Relaxed surfaces of Rb2HfO3 (Cmce)

Miller indices refer to the conventional cell with roughly a = 6.4 Å, b = 12.2 Å, c = 13.6 Å. A slab's termination, or an adsorbate's site, needn't be the most stable one. Unless it was free, the lattice is the bulk crystal's, which may come from another functional.

A (010) slab (8 Hf, 24 O and 16 Rb atoms), relaxed in r2SCAN:
48
Lattice="6.296 0 0 0 13.6034 0 0 0 26.8446" pbc="T T F"
Rb 3.148 1.805 8.054
Rb 0 4.997 8.054
O 0 1.931 8.533
O 3.148 4.871 8.533
Rb 3.148 7.686 8.854
Rb 0 12.719 8.854
O 0 7.409 9.352
O 3.148 12.996 9.352
O 1.574 10.203 9.85
O 4.722 10.203 9.85
Hf 0 9.062 10.307
Hf 3.148 11.343 10.307
Hf 0 2.282 10.404
Hf 3.148 4.519 10.404
O 1.574 3.401 10.889
O 4.722 3.401 10.889
O 0 0.665 11.415
O 3.148 6.137 11.415
Rb 3.148 0.961 11.934
Rb 0 5.841 11.934
O 0 8.707 12.185
O 3.148 11.698 12.185
Rb 3.148 8.663 12.728
Rb 0 11.742 12.728
Rb 0 1.861 14.117
Rb 3.148 4.94 14.117
O 3.148 1.906 14.66
O 0 4.896 14.66
Rb 0 7.763 14.911
Rb 3.148 12.642 14.911
O 3.148 7.467 15.429
O 0 12.938 15.429
O 1.574 10.203 15.955
O 4.722 10.203 15.955
Hf 3.148 9.084 16.441
Hf 0 11.321 16.441
Hf 3.148 2.26 16.538
Hf 0 4.542 16.538
O 1.574 3.401 16.994
O 4.722 3.401 16.994
O 3.148 0.608 17.493
O 0 6.194 17.493
Rb 0 0.885 17.99
Rb 3.148 5.917 17.99
O 3.148 8.733 18.311
O 0 11.672 18.311
Rb 0 8.607 18.79
Rb 3.148 11.798 18.79

A (001) slab (4 Hf, 12 O and 8 Rb atoms), relaxed in r2SCAN:
24
Lattice="6.296 0 0 3.148 6.1518 0 0 0 28.0811" pbc="T T F"
O 6.296 1.964 8.043
Rb 3.148 1.373 8.098
O 6.296 5.057 9.141
Rb 3.148 5.663 9.278
Hf 6.296 3.168 9.497
O 1.572 2.685 10.632
O 4.724 2.685 10.632
Hf 3.148 3.112 11.764
O 3.148 4.976 12.198
Rb 6.296 5.477 12.249
Rb 6.296 1.557 13.04
O 3.148 2.01 13.322
O 6.296 4.141 14.759
Rb 3.148 4.595 15.042
Rb 3.148 0.675 15.832
O 6.296 1.175 15.883
Hf 6.296 3.04 16.317
O 4.72 3.467 17.449
O 7.872 3.467 17.449
Hf 3.148 2.983 18.584
Rb 6.296 0.489 18.803
O 3.148 1.095 18.94
O 3.148 4.188 20.039
Rb 6.296 4.779 19.983
